Relaxed structures: Pm-3m LaZn(100) on F-43m CuBr(100)

9 cells of LaZn(100) on 8 of CuBr(100), with [001] along [001]; the film is strained by +0.3% and +0.3% in the plane and −0.4% along its normal. The learned potential PET-MAD placed the film on the substrate, for up to three pairs of terminations. DFT then relaxed up to 6 Å on each side of the interface, with the rest of the substrate held and the rest of the film rigid, and the same atoms of each slab alone.

The interface (64 Br, 64 Cu, 36 La and 36 Zn atoms), relaxed in r2SCAN+rVV10:
200
Lattice="7.953 7.953 0 -7.953 7.953 0 0 0 48" pbc="T T F"
Br -1.724 3.981 6.583
Br 1.783 3.981 6.597
Br -5.701 7.957 6.583
Br -2.193 7.958 6.597
Br 2.252 7.957 6.583
Br 5.76 7.958 6.597
Br -1.724 11.934 6.583
Br 1.783 11.934 6.597
Cu -3.946 3.954 7.072
Cu -7.922 7.931 7.072
Cu 0.031 7.931 7.072
Cu -3.946 11.907 7.072
Cu 1.966 1.979 7.96
Cu -2.011 5.956 7.96
Cu 1.96 5.986 7.963
Cu 5.942 5.956 7.96
Cu 1.966 9.932 7.96
Cu -2.017 9.962 7.963
Cu 5.936 9.963 7.963
Cu 1.96 13.939 7.963
Br -0.011 1.989 9.502
Br -3.987 5.966 9.502
Br -0.012 5.964 9.505
Br 3.966 5.966 9.502
Br -3.988 9.94 9.505
Br -0.011 9.942 9.502
Br 3.965 9.94 9.505
Br -0.012 13.917 9.505
Cu 0 0 10.9
Cu -3.977 3.976 10.9
Cu 0 3.976 10.9
Cu 3.976 3.977 10.9
Cu -3.977 7.953 10.9
Cu 0 7.953 10.9
Cu 3.976 7.953 10.9
Cu 0 11.929 10.9
Br -1.988 3.976 12.306
Br 1.988 3.976 12.306
Br -5.965 7.953 12.306
Br -1.988 7.953 12.306
Br 1.988 7.953 12.306
Br 5.965 7.953 12.306
Br -1.988 11.929 12.306
Br 1.988 11.929 12.306
Cu -1.988 1.988 13.712
Cu 1.988 1.988 13.712
Cu -5.965 5.965 13.712
Cu -1.988 5.965 13.712
Cu 1.988 5.965 13.712
Cu 5.965 5.965 13.712
Cu -1.988 9.941 13.712
Cu 1.988 9.941 13.712
Br 0 1.988 15.118
Br -3.977 5.965 15.118
Br 0 5.965 15.118
Br 3.976 5.965 15.118
Br -3.977 9.941 15.118
Br 0 9.941 15.118
Br 3.976 9.941 15.118
Br 0 13.918 15.118
Cu 0 0 16.524
Cu -3.976 3.977 16.524
Cu 0 3.976 16.524
Cu 3.976 3.977 16.524
Cu -3.977 7.953 16.524
Cu 0 7.953 16.524
Cu 3.976 7.953 16.524
Cu 0 11.929 16.524
Br -1.988 3.976 17.93
Br 1.988 3.976 17.93
Br -5.965 7.953 17.93
Br -1.988 7.953 17.93
Br 1.988 7.953 17.93
Br 5.965 7.953 17.93
Br -1.988 11.929 17.93
Br 1.988 11.929 17.93
Cu -1.988 1.988 19.335
Cu 1.988 1.988 19.335
Cu -5.965 5.965 19.335
Cu -1.988 5.965 19.335
Cu 1.988 5.965 19.335
Cu 5.965 5.965 19.335
Cu -1.988 9.941 19.335
Cu 1.988 9.941 19.335
Br 0 1.988 20.741
Br -3.977 5.965 20.741
Br 0 5.965 20.741
Br 3.976 5.965 20.741
Br -3.977 9.941 20.741
Br 0 9.941 20.741
Br 3.976 9.941 20.741
Br 0 13.918 20.741
Cu 3.324 11.891 21.948
Cu 0.675 11.942 21.961
Cu -0.336 7.839 22.204
Cu -7.485 8.109 22.185
Cu -0.007 4.045 22.25
Cu -4.158 8.088 22.271
Cu 3.779 6.903 22.946
Cu -3.787 10.92 22.931
Br 1.771 8.312 23.227
Br -2.141 3.884 23.324
Br 6.216 8.155 23.355
Br -5.912 7.059 23.609
Br 1.971 3.768 23.655
Br -2.144 8.18 23.695
Cu -5.885 9.4 23.708
Cu -1.181 5.994 23.77
Cu -0.413 2.135 23.945
Br 1.991 11.685 23.948
Br -1.933 11.909 23.947
Cu 4.267 5.346 24.755
Cu 2.482 6.962 25.088
Cu 4.707 7.658 25.125
Br 0.339 6.014 25.94
Br -3.015 5.543 26.139
Cu 2.206 13.034 26.11
Br -0.096 2.493 26.427
Br -5.111 8.752 26.394
Br 4.444 9.83 26.445
Cu 1.787 10.572 26.56
Cu 0.992 8.319 26.655
Br 6.406 6.854 26.999
Br 3.657 4.299 27.149
Br -1.609 9.774 27.223
Cu -1.594 4.135 27.675
Cu -4.471 6.716 27.709
La 3.367 7.375 27.995
Cu 0.93 12.383 27.957
La -1.505 6.958 28.554
La -6.953 7.243 28.673
La 3.59 11.964 28.703
La 1.085 4.253 28.797
La 6.349 9.435 28.966
La -4.172 9.628 29.024
La -1.797 12.439 28.968
La 0.871 9.697 29.29
Zn -4.272 6.762 30.309
Zn -1.669 4.34 30.358
Zn 1.071 6.848 30.523
Zn 1.01 12.552 30.536
Zn 3.72 9.52 30.625
Zn 1.033 1.761 30.667
Zn 3.574 4.32 30.927
Zn 6.386 6.977 30.924
Zn -1.708 9.604 30.955
La -4.262 4.336 32.443
La -1.67 6.908 32.378
La 3.649 6.997 32.407
La -6.857 7.031 32.495
La 1.051 9.673 32.514
La -1.613 1.804 32.582
La 0.886 4.328 32.553
La -4.378 9.515 32.578
La -1.609 12.222 32.605
Zn 1.003 1.681 34.378
Zn -1.648 4.331 34.378
Zn 3.654 4.332 34.378
Zn -4.298 6.982 34.378
Zn 1.003 6.982 34.378
Zn 6.305 6.982 34.378
Zn -1.648 9.633 34.378
Zn 3.654 9.633 34.378
Zn 1.003 12.284 34.378
La -1.648 1.68 36.238
La -4.298 4.331 36.238
La 1.003 4.331 36.238
La -6.949 6.982 36.238
La -1.648 6.982 36.238
La 3.654 6.982 36.238
La -4.299 9.633 36.238
La 1.003 9.633 36.238
La -1.648 12.284 36.238
Zn 1.011 1.683 38.094
Zn -1.64 4.334 38.094
Zn 3.662 4.334 38.094
Zn -4.291 6.985 38.094
Zn 1.011 6.985 38.094
Zn 6.313 6.985 38.094
Zn -1.64 9.636 38.094
Zn 3.662 9.636 38.094
Zn 1.011 12.287 38.094
La -1.644 1.673 39.949
La -4.295 4.324 39.949
La 1.007 4.324 39.949
La -6.946 6.975 39.949
La -1.644 6.975 39.949
La 3.658 6.975 39.949
La -4.295 9.626 39.949
La 1.007 9.626 39.949
La -1.644 12.277 39.949
Zn 1.011 1.673 41.599
Zn -1.64 4.324 41.599
Zn 3.662 4.324 41.599
Zn -4.291 6.975 41.599
Zn 1.011 6.975 41.599
Zn 6.313 6.976 41.599
Zn -1.64 9.626 41.599
Zn 3.662 9.626 41.599
Zn 1.011 12.277 41.599

The strained slab of Pm-3m LaZn(100) alone (36 La and 36 Zn atoms), relaxed in r2SCAN+rVV10:
72
Lattice="7.953 7.953 0 -7.953 7.953 0 0 0 25.6" pbc="T T F"
La -1.726 1.922 6.476
La -4.377 4.57 6.475
La 0.925 4.573 6.476
La -7.027 7.222 6.478
La -1.724 7.223 6.475
La 3.576 7.224 6.474
La -4.377 9.876 6.478
La 0.927 9.875 6.476
La -1.724 12.524 6.475
Zn 0.925 1.92 8.144
Zn -1.726 4.573 8.143
Zn 3.578 4.574 8.141
Zn -4.375 7.223 8.142
Zn 0.926 7.225 8.143
Zn 6.227 7.224 8.143
Zn -1.724 9.873 8.143
Zn 3.577 9.874 8.146
Zn 0.927 12.524 8.145
La -1.725 1.921 10.037
La -4.375 4.573 10.038
La 0.926 4.573 10.035
La -7.027 7.223 10.037
La -1.725 7.224 10.037
La 3.577 7.224 10.037
La -4.376 9.875 10.035
La 0.926 9.874 10.037
La -1.725 12.526 10.037
Zn 0.925 1.923 11.857
Zn -1.726 4.574 11.857
Zn 3.576 4.574 11.857
Zn -4.377 7.225 11.857
Zn 0.925 7.225 11.857
Zn 6.227 7.225 11.857
Zn -1.726 9.876 11.857
Zn 3.576 9.876 11.857
Zn 0.925 12.527 11.857
La -1.726 1.923 13.717
La -4.377 4.574 13.717
La 0.925 4.574 13.717
La -7.028 7.225 13.717
La -1.726 7.225 13.717
La 3.576 7.225 13.717
La -4.377 9.876 13.717
La 0.925 9.876 13.717
La -1.726 12.527 13.717
Zn 0.933 1.925 15.572
Zn -1.718 4.576 15.572
Zn 3.584 4.576 15.572
Zn -4.369 7.227 15.572
Zn 0.933 7.227 15.572
Zn 6.235 7.228 15.572
Zn -1.718 9.878 15.572
Zn 3.584 9.878 15.572
Zn 0.933 12.529 15.572
La -1.722 1.915 17.427
La -4.373 4.566 17.427
La 0.929 4.566 17.427
La -7.024 7.217 17.427
La -1.722 7.217 17.427
La 3.58 7.217 17.427
La -4.373 9.868 17.427
La 0.929 9.868 17.427
La -1.722 12.519 17.427
Zn 0.933 1.916 19.077
Zn -1.718 4.567 19.077
Zn 3.584 4.567 19.077
Zn -4.369 7.218 19.077
Zn 0.933 7.218 19.077
Zn 6.235 7.218 19.077
Zn -1.718 9.869 19.077
Zn 3.584 9.869 19.077
Zn 0.933 12.52 19.077

The interface (64 Br, 64 Cu, 36 La and 36 Zn atoms), relaxed in r2SCAN+rVV10:
200
Lattice="7.953 7.953 0 -7.953 7.953 0 0 0 50.4" pbc="T T F"
Br 1.957 3.978 6.785
Br -2.019 7.954 6.785
Br 5.934 7.954 6.785
Br 1.957 11.931 6.785
Cu 1.988 2.699 8.698
Cu 1.988 5.256 8.699
Cu -1.988 6.675 8.698
Cu 5.965 6.675 8.698
Cu -1.988 9.232 8.699
Cu 5.965 9.232 8.699
Cu 1.988 10.651 8.698
Cu 1.988 13.209 8.699
Br -0.003 1.989 9.875
Br -3.98 5.965 9.875
Br -0.004 5.969 9.874
Br 3.973 5.965 9.875
Br -3.981 9.945 9.874
Br -0.003 9.942 9.875
Br 3.972 9.945 9.874
Br -0.004 13.922 9.874
Cu -0.002 0.002 11.272
Cu -3.979 3.978 11.272
Cu 0.003 3.979 11.27
Cu 3.974 3.978 11.272
Cu -3.973 7.956 11.27
Cu -0.002 7.955 11.272
Cu 3.98 7.956 11.27
Cu 0.003 11.932 11.27
Br -1.988 3.976 12.691
Br 1.988 3.976 12.691
Br -5.965 7.953 12.691
Br -1.988 7.953 12.691
Br 1.988 7.953 12.691
Br 5.965 7.953 12.691
Br -1.988 11.929 12.691
Br 1.988 11.929 12.691
Cu -1.988 1.988 14.097
Cu 1.988 1.988 14.097
Cu -5.965 5.965 14.097
Cu -1.988 5.965 14.097
Cu 1.988 5.965 14.097
Cu 5.965 5.965 14.097
Cu -1.988 9.941 14.097
Cu 1.988 9.941 14.097
Br 0 1.988 15.503
Br -3.977 5.965 15.503
Br 0 5.965 15.503
Br 3.976 5.965 15.503
Br -3.977 9.941 15.503
Br 0 9.941 15.503
Br 3.976 9.941 15.503
Br 0 13.918 15.503
Cu 0 0 16.909
Cu -3.976 3.977 16.909
Cu 0 3.976 16.909
Cu 3.976 3.977 16.909
Cu -3.977 7.953 16.909
Cu 0 7.953 16.909
Cu 3.976 7.953 16.909
Cu 0 11.929 16.909
Br -1.988 3.976 18.315
Br 1.988 3.976 18.315
Br -5.965 7.953 18.315
Br -1.988 7.953 18.315
Br 1.988 7.953 18.315
Br 5.965 7.953 18.315
Br -1.988 11.929 18.315
Br 1.988 11.929 18.315
Cu -1.988 1.988 19.721
Cu 1.988 1.988 19.721
Cu -5.965 5.965 19.721
Cu -1.988 5.965 19.721
Cu 1.988 5.965 19.721
Cu 5.965 5.965 19.721
Cu -1.988 9.941 19.721
Cu 1.988 9.941 19.721
Br 0 1.988 21.127
Br -3.977 5.965 21.127
Br 0 5.965 21.127
Br 3.976 5.965 21.127
Br -3.977 9.941 21.127
Br 0 9.941 21.127
Br 3.976 9.941 21.127
Br 0 13.918 21.127
Cu 0 0 22.532
Cu -3.976 3.977 22.532
Cu 0 3.976 22.532
Cu 3.976 3.977 22.532
Cu -3.977 7.953 22.532
Cu 0 7.953 22.532
Cu 3.976 7.953 22.532
Cu 0 11.929 22.532
Br -1.99 3.868 23.907
Br -1.995 7.877 23.889
Br 5.968 7.943 23.948
Br 1.987 7.951 23.936
Br -5.958 8.064 23.934
Br 1.985 11.941 23.915
Br -1.987 12.022 23.905
Br 1.99 4.019 23.984
Cu -1.789 9.938 25.118
Cu -2.184 5.868 25.259
Cu 1.892 13.982 25.271
Cu 5.951 9.896 25.419
Cu 2.069 9.984 25.407
Cu -1.923 13.921 25.43
Cu 2.092 2.712 26.09
Cu 1.936 5.316 26.123
Cu 0.922 7.923 26.217
Cu -4.838 7.935 26.273
Br -4.099 5.659 26.727
Br -0.262 5.953 26.735
Br -3.673 9.936 26.673
Br 0.006 10.132 26.68
Br -0.033 1.897 26.821
Br 4.049 6.17 26.806
Br 4.006 9.945 26.842
Br 0.03 14.024 26.827
Cu 2.096 3.981 28.212
Cu 2.169 12.018 28.171
Cu 4.795 8.048 28.527
Cu 7.186 7.98 28.526
Br 1.782 7.977 28.848
Br -5.668 7.986 28.86
Br -1.943 12.136 28.923
Br -1.95 4.014 28.951
Cu 0.896 10.84 29.816
Cu -4.68 10.785 29.918
La 0.381 2.362 30.079
La 3.599 5.756 30.114
La 3.701 10.33 30.137
La 0.506 13.687 30.106
La 6.021 8.044 31.295
La -1.902 10.613 31.409
La -1.925 5.515 31.454
La -4.443 8.022 31.505
La 0.576 8.021 31.492
Zn 1.122 11.042 32.321
Zn 3.008 3.108 32.367
Zn -4.887 5.024 32.403
Zn 1.037 5.013 32.379
Zn -1.925 2.771 32.721
Zn -7.212 8.068 32.694
Zn 3.342 8.096 32.697
Zn -1.948 13.352 32.742
Zn -1.938 8.066 33.233
La 0.693 13.389 34.436
La 0.686 2.721 34.467
La 3.381 5.451 34.45
La 3.409 10.685 34.482
La -1.932 5.355 34.63
La -4.67 8.108 34.631
La 0.797 8.129 34.608
La 6.013 8.059 34.628
La -1.944 10.804 34.634
Zn -1.937 2.777 36.489
Zn -4.588 5.428 36.489
Zn 0.714 5.428 36.489
Zn -7.239 8.079 36.489
Zn -1.937 8.079 36.489
Zn 3.365 8.079 36.489
Zn -4.588 10.73 36.489
Zn 0.714 10.73 36.489
Zn -1.937 13.381 36.489
La 0.714 2.777 38.349
La -1.937 5.428 38.349
La 3.365 5.428 38.349
La -4.588 8.079 38.349
La 0.714 8.079 38.349
La 6.016 8.079 38.349
La -1.937 10.73 38.349
La 3.365 10.73 38.349
La 0.714 13.381 38.349
Zn -1.93 2.779 40.204
Zn -4.58 5.43 40.204
Zn 0.721 5.43 40.204
Zn -7.231 8.081 40.204
Zn -1.93 8.081 40.204
Zn 3.372 8.081 40.204
Zn -4.581 10.732 40.204
Zn 0.721 10.732 40.204
Zn -1.93 13.383 40.204
La 0.717 2.769 42.059
La -1.934 5.42 42.059
La 3.368 5.42 42.059
La -4.585 8.071 42.059
La 0.717 8.071 42.059
La 6.019 8.071 42.059
La -1.934 10.722 42.059
La 3.368 10.722 42.059
La 0.717 13.373 42.059
Zn -1.93 2.77 43.709
Zn -4.581 5.421 43.709
Zn 0.721 5.421 43.709
Zn -7.232 8.072 43.709
Zn -1.93 8.072 43.709
Zn 3.372 8.072 43.709
Zn -4.581 10.723 43.709
Zn 0.721 10.723 43.709
Zn -1.93 13.374 43.709

The interface (64 Br, 64 Cu, 36 La and 36 Zn atoms), relaxed in r2SCAN+rVV10:
200
Lattice="7.953 7.953 0 -7.953 7.953 0 0 0 50.4" pbc="T T F"
Br 1.957 3.978 7.279
Br -2.019 7.954 7.279
Br 5.934 7.954 7.279
Br 1.957 11.931 7.279
Cu 1.988 2.699 9.192
Cu 1.988 5.256 9.194
Cu -1.988 6.675 9.192
Cu 5.965 6.675 9.192
Cu -1.988 9.232 9.194
Cu 5.965 9.232 9.194
Cu 1.988 10.651 9.192
Cu 1.988 13.209 9.194
Br -0.003 1.989 10.369
Br -3.98 5.965 10.369
Br -0.004 5.969 10.368
Br 3.973 5.965 10.369
Br -3.981 9.945 10.368
Br -0.003 9.942 10.369
Br 3.972 9.945 10.368
Br -0.004 13.922 10.368
Cu -0.002 0.002 11.767
Cu -3.979 3.978 11.767
Cu 0.003 3.979 11.764
Cu 3.974 3.978 11.767
Cu -3.973 7.956 11.764
Cu -0.002 7.955 11.767
Cu 3.98 7.956 11.764
Cu 0.003 11.932 11.764
Br -1.988 3.976 13.185
Br 1.988 3.976 13.185
Br -5.965 7.953 13.185
Br -1.988 7.953 13.185
Br 1.988 7.953 13.185
Br 5.965 7.953 13.185
Br -1.988 11.929 13.185
Br 1.988 11.929 13.185
Cu -1.988 1.988 14.591
Cu 1.988 1.988 14.591
Cu -5.965 5.965 14.591
Cu -1.988 5.965 14.591
Cu 1.988 5.965 14.591
Cu 5.965 5.965 14.591
Cu -1.988 9.941 14.591
Cu 1.988 9.941 14.591
Br 0 1.988 15.997
Br -3.977 5.965 15.997
Br 0 5.965 15.997
Br 3.976 5.965 15.997
Br -3.977 9.941 15.997
Br 0 9.941 15.997
Br 3.976 9.941 15.997
Br 0 13.918 15.997
Cu 0 0 17.403
Cu -3.976 3.977 17.403
Cu 0 3.976 17.403
Cu 3.976 3.977 17.403
Cu -3.977 7.953 17.403
Cu 0 7.953 17.403
Cu 3.976 7.953 17.403
Cu 0 11.929 17.403
Br -1.988 3.976 18.809
Br 1.988 3.976 18.809
Br -5.965 7.953 18.809
Br -1.988 7.953 18.809
Br 1.988 7.953 18.809
Br 5.965 7.953 18.809
Br -1.988 11.929 18.809
Br 1.988 11.929 18.809
Cu -1.988 1.988 20.215
Cu 1.988 1.988 20.215
Cu -5.965 5.965 20.215
Cu -1.988 5.965 20.215
Cu 1.988 5.965 20.215
Cu 5.965 5.965 20.215
Cu -1.988 9.941 20.215
Cu 1.988 9.941 20.215
Br 0 1.988 21.621
Br -3.977 5.965 21.621
Br 0 5.965 21.621
Br 3.976 5.965 21.621
Br -3.977 9.941 21.621
Br 0 9.941 21.621
Br 3.976 9.941 21.621
Br 0 13.918 21.621
Cu 0 0 23.027
Cu -3.976 3.977 23.027
Cu 0 3.976 23.027
Cu 3.976 3.977 23.027
Cu -3.977 7.953 23.027
Cu 0 7.953 23.027
Cu 3.976 7.953 23.027
Cu 0 11.929 23.027
Br -1.961 3.747 24.43
Br 1.975 4.005 24.442
Br -1.996 7.8 24.383
Br 5.975 7.89 24.42
Br -5.969 8.077 24.395
Br 1.994 8.091 24.403
Br -2.01 11.72 24.382
Br 2.002 11.877 24.441
Cu 1.759 13.893 25.648
Cu -1.029 1.77 25.67
Cu -2.223 5.733 25.734
Cu -1.782 13.668 25.72
Cu 1.901 6.199 25.834
Cu 1.715 2.054 25.905
Cu -2.3 9.686 25.881
Cu 0.159 12.21 26.623
Br 4.015 5.828 26.932
Br -0.105 9.887 26.936
Br -0.123 5.821 27.083
Br -4.125 6.376 27.07
Cu -3.605 4.156 27.168
Br -0.046 14.507 27.175
Br 4.325 9.845 27.381
Br -4.123 9.926 27.354
Br 0.118 2.12 27.701
Cu 1.298 7.942 27.693
Cu 2.348 9.707 29.139
Cu 1.095 5.855 29.247
Cu -6.882 8.241 29.232
Br 1.702 12.196 29.194
Cu 3.661 5.13 29.279
Cu -4.158 8.555 29.45
Br -1.832 12.244 29.356
Zn 2.953 7.388 29.506
Br -2.691 4.657 29.946
Cu 0.594 8.187 30
Zn 4.705 9.486 30.038
Zn -5.358 6.579 30.083
Br 2.254 3.168 30.343
Zn -1.859 8.591 30.274
Zn 6.957 8.352 30.486
Zn 5.025 6.538 30.74
Zn 0.129 10.482 30.7
Zn -0.418 6.283 31.038
Zn 2.42 8.851 31.493
La -0.66 3.312 31.696
La -0.023 13.661 31.665
La -2.903 11.191 31.92
La 2.871 11.7 32.034
La -5.82 8.653 32.1
La 2.302 5.768 32.182
La -3.171 6.567 32.307
La 5.166 8.616 32.803
La -0.316 8.72 32.896
Zn -0.493 5.674 33.831
Zn 5.177 5.713 33.83
Zn -0.121 0.883 34.131
Zn -2.747 3.662 34.089
Zn 2.422 8.851 34.097
Zn -0.309 11.626 34.052
Zn 2.356 3.33 34.203
Zn -5.715 6.141 34.174
Zn -3.189 8.954 34.171
La -0.291 3.484 35.987
La -2.942 6.135 35.987
La 2.36 6.135 35.987
La -5.593 8.786 35.987
La -0.291 8.786 35.987
La 5.011 8.786 35.987
La -2.942 11.437 35.987
La 2.36 11.437 35.987
La -0.291 14.088 35.987
Zn -0.291 0.833 37.847
Zn -2.942 3.484 37.847
Zn 2.36 3.484 37.847
Zn -5.593 6.135 37.847
Zn -0.291 6.135 37.847
Zn 5.011 6.135 37.847
Zn -2.942 8.786 37.847
Zn 2.36 8.786 37.847
Zn -0.291 11.437 37.847
La -0.292 3.481 39.639
La -2.943 6.132 39.639
La 2.359 6.132 39.639
La -5.594 8.783 39.639
La -0.292 8.783 39.639
La 5.01 8.783 39.639
La -2.943 11.434 39.639
La 2.359 11.434 39.639
La -0.292 14.085 39.639
Zn -0.29 0.828 41.564
Zn -2.941 3.479 41.564
Zn 2.361 3.479 41.564
Zn -5.592 6.13 41.564
Zn -0.29 6.13 41.564
Zn 5.012 6.13 41.564
Zn -2.941 8.781 41.564
Zn 2.361 8.781 41.564
Zn -0.29 11.432 41.564
La -0.293 3.474 43.209
La -2.944 6.125 43.209
La 2.358 6.125 43.209
La -5.595 8.776 43.209
La -0.293 8.776 43.209
La 5.009 8.776 43.209
La -2.944 11.427 43.209
La 2.358 11.427 43.209
La -0.293 14.078 43.209

The strained slab of Pm-3m LaZn(100) alone (36 La and 36 Zn atoms), relaxed in r2SCAN+rVV10:
72
Lattice="7.953 7.953 0 -7.953 7.953 0 0 0 25.6" pbc="T T F"
Zn -0.248 0.693 6.365
Zn -2.899 3.344 6.365
Zn 2.403 3.344 6.365
Zn -5.55 5.995 6.365
Zn -0.248 5.995 6.365
Zn 5.054 5.995 6.365
Zn -2.899 8.646 6.365
Zn 2.403 8.646 6.365
Zn -0.248 11.297 6.365
La -0.248 3.344 8.145
La -2.899 5.995 8.145
La 2.403 5.995 8.145
La -5.55 8.646 8.145
La -0.248 8.646 8.145
La 5.054 8.646 8.145
La -2.899 11.297 8.145
La 2.403 11.297 8.145
La -0.248 13.948 8.145
Zn -0.249 0.694 10.007
Zn -2.9 3.345 10.007
Zn 2.402 3.345 10.007
Zn -5.551 5.996 10.007
Zn -0.249 5.996 10.007
Zn 5.053 5.996 10.007
Zn -2.9 8.647 10.007
Zn 2.402 8.647 10.007
Zn -0.249 11.298 10.007
La -0.249 3.345 11.869
La -2.9 5.996 11.869
La 2.402 5.996 11.869
La -5.551 8.647 11.869
La -0.249 8.647 11.869
La 5.053 8.647 11.869
La -2.9 11.298 11.869
La 2.402 11.298 11.869
La -0.249 13.949 11.869
Zn -0.249 0.694 13.729
Zn -2.9 3.345 13.729
Zn 2.402 3.345 13.729
Zn -5.551 5.996 13.729
Zn -0.249 5.996 13.729
Zn 5.053 5.996 13.729
Zn -2.9 8.647 13.729
Zn 2.402 8.647 13.729
Zn -0.249 11.298 13.729
La -0.251 3.342 15.521
La -2.902 5.993 15.521
La 2.4 5.993 15.521
La -5.553 8.644 15.521
La -0.251 8.644 15.521
La 5.051 8.644 15.521
La -2.902 11.295 15.521
La 2.4 11.295 15.521
La -0.251 13.946 15.521
Zn -0.249 0.689 17.446
Zn -2.9 3.34 17.446
Zn 2.402 3.34 17.446
Zn -5.551 5.991 17.446
Zn -0.249 5.991 17.446
Zn 5.053 5.991 17.446
Zn -2.9 8.642 17.446
Zn 2.402 8.642 17.446
Zn -0.249 11.293 17.446
La -0.251 3.334 19.091
La -2.902 5.985 19.091
La 2.4 5.985 19.091
La -5.553 8.636 19.091
La -0.251 8.636 19.091
La 5.051 8.636 19.091
La -2.902 11.287 19.091
La 2.4 11.287 19.091
La -0.251 13.938 19.091
